Relaxed structures from a DFT study of gaseous W(OH); name: hydroxotungsten

They can include metastable forms and fragments. An ion may have rearranged or come apart. Learned potentials proposed many of the starting structures.

The neutral form of W(OH) (1 H, 1 O and 1 W atoms, quartet), relaxed in ωB97X-D3(BJ):
3
pbc="F F F"
W -0.644 0.423 -1.181
O 0.008 0.15 0.52
H 0.637 -0.573 0.661

The cation of W(OH) (1 H, 1 O and 1 W atoms, charge +1, quintet), relaxed in ωB97X-D3(BJ):
3
pbc="F F F"
W -0.676 0.441 -1.183
O 0.007 0.109 0.456
H 0.668 -0.55 0.727

The anion of W(OH) (1 H, 1 O and 1 W atoms, charge -1, quintet), relaxed in ωB97X-D3(BJ):
3
pbc="F F F"
W -0.662 0.445 -1.23
O 0.039 0.161 0.59
H 0.623 -0.606 0.64
